Relaxed structures from a DFT study of F on Si's site at the stacking fault on (0001) in TaSi2 (P6222)

They can include metastable forms and reference structures, such as a clean host or a free molecule. Learned potentials proposed many of the starting structures, and made any amorphous part.

A guest at one site (FSi95Ta48), relaxed in r2SCAN:
144
Lattice="9.5525 0 0 -4.7762 8.2727 0 -1.1941 2.0682 26.3505" pbc="T T T"
Si 1.139 0.661 1.034
Si 5.913 0.662 1.036
Ta -1.191 2.077 1.033
Ta 3.587 2.075 1.032
Si 1.255 3.489 1.034
Si 6.032 3.489 1.035
Si -1.251 4.8 1.036
Si 3.524 4.8 1.037
Ta -3.579 6.21 1.033
Ta 1.198 6.212 1.035
Si -1.13 7.624 1.034
Si 3.644 7.623 1.035
Si 0.001 1.312 3.214
Si 4.783 1.328 3.224
Si 2.4 2.845 3.209
Si 7.171 2.838 3.224
Ta 0.006 4.149 3.221
Ta 4.781 4.152 3.222
Si -2.384 5.458 3.224
Si 2.391 5.465 3.234
Si 0.007 6.975 3.225
Si 4.782 6.967 3.222
Ta -2.381 8.287 3.219
Ta 2.394 8.283 3.222
Si 3.649 0.672 5.409
Si 8.428 0.666 5.407
Ta 1.206 2.092 5.366
Ta 5.988 2.083 5.414
Si -1.238 3.487 5.409
Si 3.53 3.498 5.414
Si 1.26 4.801 5.423
Si 6.029 4.802 5.416
Ta -1.19 6.22 5.408
Ta 3.598 6.227 5.43
Si -3.624 7.633 5.408
Si 1.141 7.632 5.416
Si 1.16 0.678 7.514
Si 5.892 0.67 7.6
Ta 3.568 2.088 7.596
Ta 8.343 2.07 7.56
Si 1.195 3.422 7.628
Si 6.044 3.489 7.618
Si -1.259 4.809 7.594
Si 3.512 4.806 7.602
Ta -3.582 6.223 7.609
Ta 1.189 6.222 7.608
Si -1.152 7.63 7.622
Si 3.674 7.673 7.669
Si 4.76 1.293 9.778
Si 7.249 2.788 9.786
Si 2.387 2.929 9.775
Ta 4.771 4.132 9.798
Ta 0 4.23 9.801
Si -2.396 5.411 9.781
Si 2.386 5.443 9.778
Si 4.741 6.874 9.786
Si -0.005 7.01 9.79
Ta -2.431 8.313 9.828
Ta 2.329 8.26 9.809
F 0.401 1.087 10.072
Ta 1.179 2.01 11.868
Ta 5.943 2.066 11.938
Si -1.191 3.31 11.941
Ta -1.196 6.184 11.929
Ta 3.572 6.237 11.944
Si 3.548 3.338 11.992
Si 1.214 4.937 11.994
Si 5.966 4.913 11.985
Si -3.574 7.422 12.016
Si 1.15 7.483 12.011
Si -1.186 9.059 11.99
Si 3.485 9.018 12.105
Si 7.138 1.339 14.231
Si 2.364 1.356 14.191
Si 0.028 2.766 14.192
Si 4.75 2.774 14.222
Ta 2.386 4.138 14.216
Ta 7.17 4.117 14.186
Si -0.007 5.47 14.214
Si 4.774 5.481 14.225
Si -2.389 6.906 14.226
Si 2.362 6.907 14.232
Ta 4.768 8.245 14.215
Ta -0.019 8.264 14.224
Si -1.216 3.36 16.432
Si 3.55 3.366 16.44
Si 1.211 4.895 16.441
Si 5.993 4.892 16.433
Si -3.61 7.495 16.442
Si 1.162 7.497 16.447
Si -1.183 9.038 16.439
Si 3.603 9.032 16.442
Ta 1.187 2.063 16.481
Ta 5.965 2.062 16.486
Ta -1.2 6.192 16.488
Ta 3.578 6.197 16.488
Si 2.448 2.723 18.638
Si 7.23 2.725 18.635
Ta -0.006 4.133 18.635
Ta 4.77 4.132 18.631
Si -2.462 5.542 18.638
Si 2.313 5.543 18.638
Si 0.061 6.859 18.639
Si 4.84 6.86 18.637
Ta -2.394 8.269 18.635
Ta 2.383 8.27 18.635
Si -4.848 9.678 18.636
Si -0.075 9.678 18.636
Si -0.058 2.719 20.822
Si 4.718 2.719 20.821
Ta 2.386 4.135 20.826
Ta 7.162 4.135 20.824
Si 0.054 5.549 20.823
Si 4.829 5.549 20.821
Si -2.446 6.855 20.822
Si 2.33 6.855 20.822
Ta -0.003 8.271 20.825
Ta 4.774 8.27 20.824
Si -2.334 9.686 20.821
Si 2.441 9.687 20.821
Ta 1.194 2.071 23.013
Ta 5.97 2.07 23.014
Si -1.194 3.381 23.011
Si 3.583 3.381 23.012
Si 1.195 4.896 23.012
Si 5.97 4.897 23.011
Ta -1.194 6.207 23.014
Ta 3.582 6.207 23.015
Si -3.582 7.518 23.011
Si 1.195 7.518 23.011
Si -1.194 9.033 23.011
Si 3.582 9.033 23.011
Si 2.448 2.728 25.198
Si 7.223 2.729 25.198
Ta -0.001 4.142 25.199
Ta 4.777 4.142 25.199
Si -2.447 5.555 25.199
Si 2.329 5.556 25.2
Si 0.06 6.867 25.198
Si 4.836 6.866 25.199
Ta -2.388 8.279 25.198
Ta 2.388 8.278 25.198
Si -4.834 9.692 25.198
Si -0.058 9.691 25.2

A guest at one site (FSi95Ta48), relaxed in r2SCAN:
144
Lattice="9.5525 0 0 -4.7762 8.2727 0 -1.1941 2.0682 26.3505" pbc="T T T"
Si 1.097 0.636 1.03
Si 5.951 0.657 1.017
Ta -1.171 2.037 1.05
Si 1.252 3.473 1.033
Si -1.302 4.764 1.031
Si 3.474 4.877 1.035
Ta 1.164 6.2 1.039
Ta -3.605 6.259 1.019
Si -1.143 7.628 1.034
Si 3.627 7.622 1.032
Ta 3.635 2.1 1.063
F 5.456 3.238 1.383
Si 0.014 1.306 3.241
Si 2.395 2.818 3.224
Ta 0.019 4.136 3.227
Ta 4.777 4.133 3.2
Si -2.403 5.413 3.172
Si 2.384 5.45 3.241
Si 0.001 6.951 3.224
Si 4.774 6.962 3.229
Ta -2.394 8.247 3.222
Ta 2.392 8.275 3.241
Si 4.758 1.231 3.26
Si 7.258 2.781 3.289
Si 3.632 0.639 5.418
Si 8.427 0.645 5.421
Ta 5.977 2.048 5.413
Ta 1.213 2.06 5.419
Si -1.23 3.465 5.413
Si 3.541 3.47 5.396
Si 1.265 4.781 5.419
Si 6.021 4.778 5.401
Ta -1.195 6.183 5.4
Ta 3.593 6.198 5.417
Si -3.636 7.604 5.411
Si 1.137 7.603 5.419
Si 1.137 0.646 7.6
Si 5.912 0.647 7.604
Ta 3.588 2.059 7.598
Ta 8.363 2.057 7.603
Si 1.259 3.468 7.602
Si 6.036 3.468 7.595
Si -1.247 4.788 7.6
Si 3.528 4.786 7.599
Ta 1.198 6.195 7.604
Ta 5.973 6.192 7.601
Si -1.13 7.598 7.598
Si 3.645 7.603 7.602
Si 0.006 1.281 9.782
Si 4.781 1.281 9.781
Si 2.394 2.843 9.781
Si 7.168 2.842 9.781
Ta 0.006 4.131 9.798
Ta 4.783 4.13 9.795
Si -2.382 5.418 9.782
Si 2.395 5.417 9.782
Si 0.004 6.981 9.784
Si 4.78 6.979 9.782
Ta -2.383 8.266 9.797
Ta 2.394 8.268 9.799
Ta 1.198 2.066 11.933
Ta 5.973 2.065 11.933
Ta -1.19 6.202 11.934
Ta 3.585 6.202 11.935
Si -1.202 3.339 11.987
Si 3.575 3.341 11.987
Si 1.21 4.928 11.986
Si 5.986 4.927 11.985
Si -3.59 7.476 11.987
Si 1.187 7.477 11.988
Si -1.178 9.064 11.986
Si 3.598 9.063 11.987
Si 2.396 1.354 14.22
Si 7.172 1.355 14.218
Si 0.002 2.787 14.219
Si 4.779 2.787 14.219
Ta -2.383 4.139 14.204
Ta 2.393 4.138 14.203
Si 0.007 5.49 14.22
Si 4.783 5.49 14.22
Si -2.386 6.923 14.219
Si 2.391 6.922 14.22
Ta -4.771 8.275 14.202
Ta 0.004 8.274 14.204
Si -1.213 3.378 16.439
Si 3.563 3.378 16.438
Si 1.225 4.911 16.438
Si 6.002 4.912 16.44
Si -3.602 7.515 16.438
Si 1.175 7.514 16.44
Si -1.163 9.047 16.438
Si 3.613 9.049 16.437
Ta 1.2 2.076 16.486
Ta 5.977 2.076 16.485
Ta -1.188 6.213 16.486
Ta 3.589 6.213 16.487
Si 2.459 2.738 18.637
Si 7.236 2.74 18.637
Ta 4.778 4.149 18.632
Ta 0.002 4.15 18.632
Si -2.452 5.563 18.639
Si 2.323 5.559 18.637
Si 0.073 6.873 18.638
Si 4.848 6.878 18.637
Ta -2.384 8.285 18.631
Ta 2.391 8.288 18.631
Si -4.842 9.697 18.637
Si -0.065 9.695 18.636
Si -0.055 2.738 20.82
Si 4.719 2.735 20.822
Ta -2.385 4.151 20.822
Ta 2.391 4.151 20.821
Si 0.059 5.564 20.827
Si 4.838 5.568 20.815
Si -2.442 6.877 20.829
Si 2.331 6.874 20.816
Ta -4.774 8.288 20.822
Ta 0.001 8.284 20.821
Si -2.328 9.7 20.818
Si 2.442 9.704 20.821
Ta 1.201 2.086 23.005
Ta 5.965 2.1 23.018
Si -1.185 3.403 23.01
Si 3.582 3.408 23.01
Si 1.207 4.912 23.02
Si 5.969 4.916 23.004
Ta -1.196 6.223 23.024
Ta 3.581 6.231 22.992
Si -3.598 7.529 23.036
Si 1.194 7.534 23.006
Si -1.191 9.043 23.009
Si 3.588 9.05 23.003
Ta 4.805 4.108 25.146
Si 2.457 2.739 25.202
Si 7.239 2.729 25.192
Ta 0.01 4.148 25.203
Si -2.483 5.552 25.247
Si 2.384 5.558 25.214
Si 4.824 6.84 25.224
Si 0.076 6.864 25.204
Ta -2.383 8.285 25.201
Ta 2.405 8.285 25.179
Si -4.817 9.69 25.178
Si -0.061 9.682 25.197

A guest at one site (FSi95Ta48), relaxed in r2SCAN:
144
Lattice="9.5525 0 0 -4.7762 8.2727 0 -1.1941 2.0682 26.3505" pbc="T T T"
Si 1.131 0.645 1.038
Si 5.922 0.647 1.048
Ta -1.19 2.063 1.038
Si 1.32 3.487 0.97
Si 5.952 3.464 1.015
Si -1.252 4.782 1.037
Ta 1.204 6.198 1.043
Ta 5.97 6.188 1.043
Si -1.122 7.628 1.02
Si 3.643 7.602 1.027
Ta 3.58 2.06 1.09
Si 3.536 4.813 1.144
Si 0.008 1.316 3.225
Si 4.789 1.322 3.233
Si 2.4 2.832 3.234
Si 7.172 2.833 3.218
Ta 0.02 4.143 3.209
Si -2.378 5.45 3.227
Si 2.401 5.461 3.239
Si 0.002 6.964 3.224
Si 4.791 6.964 3.232
Ta -2.37 8.29 3.22
Ta 2.4 8.271 3.233
Ta 4.799 4.138 3.273
Si 3.649 0.658 5.415
Si 8.427 0.658 5.416
Ta 1.2 2.072 5.414
Ta 5.98 2.072 5.416
Si -1.239 3.481 5.407
Si 3.521 3.485 5.427
Si 1.255 4.796 5.42
Si 6.047 4.796 5.431
Ta -1.183 6.205 5.415
Ta 3.595 6.208 5.418
Si -3.626 7.62 5.416
Si 1.142 7.618 5.417
Si 1.137 0.662 7.603
Si 5.914 0.66 7.603
Ta -1.19 2.071 7.606
Ta 3.587 2.07 7.608
Si 1.257 3.48 7.605
Si 6.034 3.478 7.605
Si -1.25 4.795 7.602
Si 3.526 4.8 7.606
Ta -3.577 6.209 7.61
Ta 1.196 6.206 7.61
Si -1.13 7.615 7.604
Si 3.647 7.617 7.604
Si 0.001 1.286 9.786
Si 4.778 1.286 9.787
Si 2.387 2.848 9.787
Si 7.164 2.848 9.788
Ta 0.001 4.136 9.802
Ta 4.777 4.134 9.8
Si -2.386 5.421 9.786
Si 2.391 5.422 9.787
Si 0 6.985 9.787
Si 4.775 6.985 9.789
Ta -2.388 8.272 9.801
Ta 2.389 8.272 9.801
Ta 1.192 2.065 11.938
Ta 5.969 2.066 11.94
Ta -1.196 6.202 11.938
Ta 3.581 6.202 11.94
Si -1.206 3.341 11.991
Si 3.571 3.341 11.99
Si 1.205 4.928 11.99
Si 5.979 4.928 11.991
Si -3.595 7.477 11.991
Si 1.182 7.476 11.991
Si -1.184 9.064 11.991
Si 3.592 9.064 11.991
Si 2.384 1.348 14.223
Si 7.162 1.345 14.223
Si -0.006 2.777 14.224
Si 4.769 2.777 14.224
Ta 2.384 4.13 14.209
Ta 7.159 4.129 14.208
Si -0.002 5.483 14.222
Si 4.771 5.485 14.224
Si -2.395 6.915 14.223
Si 2.382 6.911 14.224
Ta -0.004 8.266 14.208
Ta 4.771 8.266 14.208
Si -1.226 3.361 16.444
Si 3.551 3.363 16.444
Si 1.209 4.891 16.443
Si 5.987 4.893 16.444
Si -3.616 7.498 16.444
Si 1.161 7.498 16.443
Si -1.177 9.031 16.442
Si 3.597 9.029 16.443
Ta 1.186 2.058 16.488
Ta 5.964 2.06 16.489
Ta -1.203 6.196 16.486
Ta 3.574 6.195 16.49
Si 2.449 2.714 18.631
Si 7.224 2.712 18.641
Ta -0.006 4.121 18.638
Ta 4.764 4.129 18.641
Si -2.466 5.538 18.637
Si 2.307 5.541 18.638
Si 0.058 6.85 18.636
Si 4.836 6.854 18.641
Ta -2.397 8.264 18.635
Ta 2.375 8.262 18.639
Si -4.855 9.667 18.639
Si -0.077 9.677 18.64
Si -0.068 2.704 20.82
Si 4.707 2.711 20.835
Ta 2.381 4.119 20.806
Ta 7.146 4.13 20.819
Si 0.041 5.531 20.824
Si 4.804 5.538 20.838
Si -2.458 6.849 20.814
Si 2.336 6.843 20.836
Ta -0.016 8.258 20.82
Ta 4.752 8.255 20.831
Si -2.346 9.683 20.821
Si 2.431 9.676 20.832
Ta 1.186 2.063 23.013
Ta 5.962 2.069 23.033
Si -1.201 3.369 22.993
Si 3.554 3.425 23.044
Si 1.138 4.833 22.954
Si 5.968 4.887 23.007
Ta -1.213 6.198 23.002
Si -3.582 7.515 23.003
Si 1.154 7.544 23.001
Si -1.206 9.047 23.011
Si 3.574 9.024 23.025
Ta 3.539 6.214 23.082
F 2.491 6.035 24.981
Si 7.254 2.713 25.202
Si 2.442 2.837 25.198
Ta -0.025 4.102 25.187
Ta 4.862 4.092 25.205
Si -2.417 5.534 25.208
Si 4.943 6.841 25.208
Si -0.028 6.884 25.196
Ta 2.4 8.222 25.195
Ta -2.369 8.267 25.2
Si -4.829 9.673 25.209
Si -0.063 9.683 25.208

A guest at one site (FSi95Ta48), relaxed in r2SCAN:
144
Lattice="9.5525 0 0 -4.7762 8.2727 0 -1.1941 2.0682 26.3505" pbc="T T T"
Si 1.134 0.653 1.039
Si 5.911 0.653 1.04
Ta -1.194 2.067 1.04
Ta 3.583 2.066 1.041
Si 1.254 3.479 1.04
Si 6.029 3.48 1.04
Si -1.254 4.789 1.04
Si 3.524 4.789 1.04
Ta 1.194 6.203 1.041
Ta 5.97 6.203 1.04
Si -1.134 7.616 1.039
Si 3.642 7.616 1.04
Si -0.003 1.304 3.226
Si 4.775 1.305 3.229
Si 2.388 2.818 3.228
Si 7.162 2.818 3.228
Ta -0.001 4.131 3.225
Ta 4.774 4.129 3.228
Si -2.392 5.441 3.229
Si 2.387 5.442 3.228
Si -0.002 6.956 3.227
Si 4.775 6.954 3.228
Ta -2.39 8.267 3.224
Ta 2.386 8.265 3.227
Si 3.643 0.641 5.408
Si 8.418 0.641 5.414
Ta 1.193 2.06 5.41
Ta 5.97 2.058 5.415
Si -1.256 3.474 5.411
Si 3.519 3.474 5.42
Si 1.255 4.785 5.413
Si 6.027 4.778 5.416
Ta -1.195 6.193 5.412
Ta 3.584 6.19 5.417
Si -3.64 7.608 5.411
Si 1.136 7.602 5.418
Si 1.127 0.65 7.588
Si 5.92 0.644 7.598
Ta 3.581 2.04 7.596
Ta 8.344 2.061 7.591
Si 1.231 3.462 7.597
Si 6.012 3.466 7.627
Si -1.264 4.784 7.598
Si 3.551 4.777 7.624
Ta 1.203 6.183 7.618
Ta 5.967 6.198 7.596
Si -1.137 7.599 7.596
Si 3.64 7.598 7.607
Si 2.305 2.799 9.706
Si 4.794 1.23 9.766
Si -0.015 1.283 9.764
Si 7.169 2.837 9.787
Ta -0.014 4.13 9.795
Si -2.39 5.42 9.779
Si 2.405 5.386 9.831
Si -0.003 6.966 9.785
Si 4.784 6.989 9.779
Ta 2.39 8.249 9.807
Ta -2.389 8.286 9.789
Ta 4.773 4.083 9.859
F 4.068 3.21 11.745
Ta 1.141 2.055 11.918
Ta 5.939 2.105 11.913
Ta -1.183 6.206 11.937
Ta 3.591 6.297 11.944
Si -1.206 3.349 11.997
Si 1.294 4.861 11.991
Si 6.007 5.022 11.995
Si -3.586 7.514 11.994
Si 1.183 7.461 11.996
Si -1.209 8.962 11.984
Si 3.599 9.083 11.981
Si 2.418 1.436 14.14
Si 7.167 1.38 14.207
Si -0.011 2.797 14.218
Ta -2.397 4.152 14.204
Si 4.73 5.444 14.18
Si 0.016 5.507 14.21
Si -2.388 6.944 14.22
Si 2.374 6.931 14.227
Ta -4.777 8.292 14.205
Ta -0.001 8.309 14.191
Si 4.788 2.804 14.322
Ta 2.369 4.151 14.288
Si -1.217 3.391 16.44
Si 5.986 4.926 16.437
Si -3.604 7.52 16.433
Si 1.17 7.532 16.443
Si -1.179 9.056 16.432
Si 3.61 9.056 16.44
Ta 1.2 2.097 16.477
Ta 5.985 2.079 16.507
Si 3.565 3.388 16.47
Si 1.211 4.92 16.452
Ta -1.201 6.228 16.485
Ta 3.581 6.214 16.488
Si 2.452 2.734 18.646
Si 7.24 2.741 18.65
Ta 0.002 4.148 18.639
Ta 4.784 4.145 18.647
Si -2.449 5.557 18.641
Si 2.323 5.559 18.641
Si 0.067 6.877 18.642
Si 4.848 6.876 18.638
Ta -2.384 8.281 18.64
Ta 2.391 8.285 18.641
Si -4.835 9.69 18.636
Si -0.07 9.687 18.645
Si -0.053 2.728 20.826
Si 4.723 2.728 20.828
Ta -2.385 4.147 20.834
Ta 2.391 4.146 20.83
Si 0.06 5.56 20.827
Si 4.835 5.563 20.829
Si -2.444 6.865 20.826
Si 2.334 6.866 20.827
Ta -4.775 8.282 20.829
Ta 0.002 8.28 20.834
Si -2.331 9.695 20.829
Si 2.448 9.697 20.829
Ta 1.194 2.072 23.02
Ta 5.97 2.073 23.02
Si -1.192 3.382 23.017
Si 3.583 3.383 23.017
Si 1.194 4.898 23.017
Si 5.97 4.899 23.017
Ta -1.194 6.209 23.019
Ta 3.583 6.209 23.021
Si -3.581 7.52 23.016
Si 1.196 7.519 23.017
Si -1.194 9.035 23.018
Si 3.583 9.034 23.017
Si 2.448 2.725 25.205
Si 7.224 2.724 25.205
Ta 0 4.138 25.204
Ta 4.777 4.137 25.205
Si -2.445 5.549 25.205
Si 2.331 5.55 25.205
Si 0.06 6.861 25.205
Si 4.837 6.861 25.205
Ta -2.388 8.274 25.204
Ta 2.388 8.273 25.204
Si -4.834 9.685 25.206
Si -0.058 9.686 25.205

A guest at one site (FSi95Ta48), relaxed in r2SCAN:
144
Lattice="9.5525 0 0 -4.7762 8.2727 0 -1.1941 2.0682 26.3505" pbc="T T T"
Si 1.133 0.658 1.035
Si 5.909 0.658 1.035
Ta 3.58 2.071 1.036
Ta 8.355 2.071 1.036
Si 1.251 3.483 1.036
Si 6.026 3.483 1.036
Si -1.255 4.794 1.036
Si 3.521 4.794 1.036
Ta 1.192 6.207 1.036
Ta 5.968 6.207 1.036
Si -1.138 7.62 1.035
Si 3.638 7.62 1.035
Si -0.003 1.315 3.226
Si 4.774 1.315 3.226
Si 2.386 2.83 3.226
Si 7.162 2.83 3.226
Ta -0.003 4.14 3.225
Ta 4.774 4.14 3.225
Si -2.391 5.45 3.226
Si 2.385 5.451 3.226
Si -0.001 6.966 3.225
Si 4.773 6.965 3.226
Ta -2.391 8.277 3.225
Ta 2.386 8.276 3.224
Si 3.636 0.663 5.415
Si 8.411 0.66 5.415
Ta 1.191 2.075 5.411
Ta 5.967 2.075 5.413
Si -1.255 3.487 5.416
Si 3.521 3.489 5.418
Si 1.249 4.796 5.416
Si 6.025 4.797 5.417
Ta -1.197 6.211 5.411
Ta 3.578 6.21 5.413
Si -3.644 7.623 5.415
Si 1.133 7.625 5.416
Si 1.123 0.669 7.601
Si 5.901 0.67 7.605
Ta 3.578 2.077 7.61
Ta 8.352 2.075 7.603
Si 1.254 3.483 7.607
Si 6.018 3.485 7.613
Si -1.257 4.8 7.603
Si 3.525 4.801 7.61
Ta -3.586 6.211 7.607
Ta 1.192 6.21 7.609
Si -1.139 7.62 7.598
Si 3.639 7.621 7.604
Si 0.005 1.306 9.796
Si 4.765 1.296 9.805
Si 2.368 2.842 9.8
Si 7.155 2.852 9.786
Ta -0.002 4.14 9.801
Ta 4.766 4.147 9.827
Si -2.389 5.436 9.786
Si 2.394 5.433 9.793
Si -0.007 6.998 9.78
Si 4.771 7.002 9.791
Ta -2.392 8.28 9.783
Ta 2.388 8.291 9.793
Ta 5.969 2.07 11.947
Ta -1.2 6.237 11.931
Ta 1.174 2.093 11.956
Si -1.216 3.359 11.98
Si 1.188 4.967 11.978
Si 5.981 4.967 11.989
Ta 3.576 6.232 11.956
Si -3.571 7.547 12.012
Si 1.173 7.525 11.975
Si -1.223 9.054 12.007
Si 3.58 9.079 11.997
Si 3.552 3.312 12.063
Si 7.165 1.352 14.213
Si 4.798 2.828 14.205
Si -0.041 2.902 14.19
Ta 7.161 4.139 14.204
Ta 2.385 4.261 14.193
Si -0.004 5.527 14.206
Si 4.78 5.528 14.215
Si -2.397 6.798 14.21
Si 2.322 6.931 14.217
Ta -4.723 8.316 14.227
Ta 0.037 8.279 14.206
F -2.832 9.39 14.539
Ta 1.203 2.038 16.401
Si 3.544 3.329 16.36
Si -1.198 3.367 16.432
Si 1.203 4.914 16.436
Si 5.998 4.902 16.432
Si 3.595 9.042 16.429
Ta 5.981 2.063 16.477
Ta -1.196 6.238 16.476
Ta 3.57 6.2 16.473
Si -3.631 7.448 16.473
Si 1.182 7.517 16.452
Si -1.084 8.989 16.519
Si 2.431 2.72 18.606
Si 7.245 2.725 18.634
Ta 0.008 4.132 18.632
Ta 4.766 4.122 18.601
Si -2.446 5.534 18.634
Si 2.32 5.539 18.626
Si 0.071 6.859 18.64
Si 4.826 6.853 18.638
Ta -2.39 8.262 18.629
Ta 2.401 8.276 18.638
Si -4.825 9.68 18.604
Si -0.049 9.681 18.645
Si -0.055 2.716 20.817
Si 4.719 2.728 20.816
Ta -2.388 4.135 20.82
Ta 2.384 4.129 20.812
Si 0.054 5.546 20.82
Si 4.833 5.541 20.812
Si -2.448 6.853 20.821
Si 2.331 6.852 20.818
Ta 0.001 8.269 20.823
Ta 4.775 8.27 20.814
Si -2.33 9.688 20.812
Si 2.449 9.688 20.819
Ta 1.195 2.067 23.01
Ta 5.97 2.067 23.009
Si -1.192 3.378 23.007
Si 3.581 3.379 23.007
Si 1.195 4.892 23.006
Si 5.97 4.894 23.008
Ta -1.194 6.204 23.012
Ta 3.584 6.202 23.009
Si -3.584 7.515 23.006
Si 1.195 7.514 23.009
Si -1.195 9.029 23.007
Si 3.583 9.028 23.007
Si 2.445 2.726 25.198
Si 7.221 2.726 25.197
Ta -0.001 4.138 25.197
Ta 4.774 4.138 25.197
Si -2.449 5.55 25.198
Si 2.329 5.55 25.197
Si 0.058 6.861 25.198
Si 4.833 6.861 25.198
Ta -2.391 8.274 25.196
Ta 2.386 8.275 25.197
Si -4.836 9.687 25.198
Si -0.06 9.687 25.197

A guest at one site (FSi95Ta48), relaxed in r2SCAN:
144
Lattice="9.5525 0 0 -4.7762 8.2727 0 -1.1941 2.0682 26.3505" pbc="T T T"
Si 1.139 0.653 1.039
Si 5.915 0.654 1.039
Ta -1.19 2.067 1.039
Ta 3.586 2.066 1.038
Si 1.258 3.48 1.039
Si 6.032 3.48 1.038
Si -1.25 4.791 1.039
Si 3.524 4.791 1.04
Ta -3.579 6.203 1.038
Ta 1.198 6.203 1.038
Si -1.131 7.616 1.038
Si 3.647 7.612 1.042
Si 0.006 1.306 3.225
Si 4.782 1.311 3.226
Si 2.394 2.825 3.224
Si 7.169 2.829 3.224
Ta 0.005 4.136 3.222
Ta 4.777 4.136 3.223
Si -2.387 5.447 3.223
Si 2.391 5.448 3.232
Si 0.009 6.963 3.224
Si 4.789 6.961 3.235
Ta -2.383 8.272 3.222
Ta 2.393 8.272 3.222
Si 8.429 0.648 5.408
Si 3.645 0.656 5.41
Ta 1.2 2.068 5.402
Ta 5.986 2.07 5.405
Si -1.24 3.473 5.41
Si 3.528 3.48 5.414
Si 1.256 4.787 5.422
Si 6.026 4.793 5.406
Ta -1.191 6.204 5.401
Ta 3.595 6.207 5.42
Si -3.628 7.644 5.442
Si 1.145 7.616 5.417
Si 5.909 0.664 7.596
Ta 3.581 2.061 7.597
Ta 8.328 2.066 7.555
Si 1.201 3.431 7.624
Si 6.034 3.484 7.601
Si -1.259 4.795 7.591
Si 3.512 4.783 7.604
Ta -3.576 6.2 7.598
Ta 1.206 6.21 7.618
Si -1.141 7.612 7.579
Si 3.68 7.645 7.64
Si 1.107 0.7 7.673
Si 4.782 1.294 9.784
Si 2.287 2.775 9.755
Si 7.214 2.834 9.767
Ta 4.778 4.123 9.796
Ta -0.006 4.218 9.8
Si -2.394 5.418 9.783
Si 2.397 5.394 9.785
Si 4.789 6.897 9.776
Si 0.002 7.005 9.78
Ta -2.324 8.249 9.792
Ta 2.381 8.279 9.776
F -0.423 1.05 10.617
Ta 1.177 2.011 11.92
Ta 5.974 2.069 11.94
Ta -1.193 6.194 11.933
Ta 3.571 6.203 11.937
Si 3.531 3.328 11.963
Si -1.202 3.367 11.98
Si 1.208 4.928 11.985
Si 5.972 4.923 11.983
Si -3.573 7.475 11.974
Si 1.167 7.473 11.981
Si -1.17 9.061 11.991
Si 3.449 8.993 12.18
Si 2.374 1.363 14.201
Si -0.001 2.778 14.217
Si 4.761 2.784 14.218
Ta 2.38 4.126 14.206
Ta 7.161 4.132 14.206
Si -0.001 5.482 14.218
Si 4.772 5.494 14.218
Si -2.39 6.913 14.219
Si 2.37 6.9 14.227
Ta -0.005 8.269 14.219
Ta 4.776 8.261 14.22
Si 7.13 1.377 14.291
Si -1.219 3.372 16.445
Si 3.552 3.371 16.442
Si 1.214 4.899 16.444
Si 5.99 4.901 16.441
Si -3.605 7.503 16.447
Si 1.164 7.502 16.449
Si -1.18 9.041 16.441
Ta 1.188 2.071 16.488
Ta 5.958 2.07 16.504
Ta -1.197 6.202 16.491
Ta 3.579 6.207 16.491
Si 3.606 9.035 16.456
Si 2.451 2.725 18.642
Si 7.233 2.726 18.647
Ta -0.003 4.135 18.64
Ta 4.773 4.134 18.639
Si -2.46 5.544 18.643
Si 2.318 5.544 18.642
Si 0.063 6.86 18.644
Si 4.844 6.86 18.643
Ta -2.392 8.27 18.641
Ta 2.384 8.272 18.64
Si -4.845 9.682 18.645
Si -0.077 9.679 18.647
Si -0.057 2.72 20.828
Si 4.719 2.72 20.827
Ta 2.388 4.135 20.831
Ta 7.163 4.135 20.831
Si 0.056 5.55 20.828
Si 4.832 5.55 20.827
Si -2.445 6.855 20.827
Si 2.332 6.855 20.827
Ta -0.001 8.27 20.832
Ta 4.776 8.271 20.831
Si -2.333 9.687 20.827
Si 2.443 9.686 20.828
Ta 1.195 2.067 23.019
Ta 5.97 2.068 23.02
Si -1.194 3.377 23.017
Si 3.582 3.377 23.017
Si 1.194 4.893 23.017
Si 5.97 4.893 23.017
Ta -1.194 6.203 23.019
Ta 3.582 6.203 23.02
Si -3.582 7.513 23.016
Si 1.195 7.514 23.016
Si -1.194 9.03 23.016
Si 3.583 9.03 23.017
Si 2.448 2.722 25.203
Si 7.224 2.721 25.205
Ta 0 4.135 25.204
Ta 4.777 4.135 25.203
Si -2.445 5.548 25.204
Si 2.33 5.549 25.205
Si 0.061 6.859 25.203
Si 4.836 6.859 25.203
Ta -2.387 8.272 25.203
Ta 2.389 8.272 25.203
Si -4.834 9.685 25.203
Si -0.058 9.684 25.204
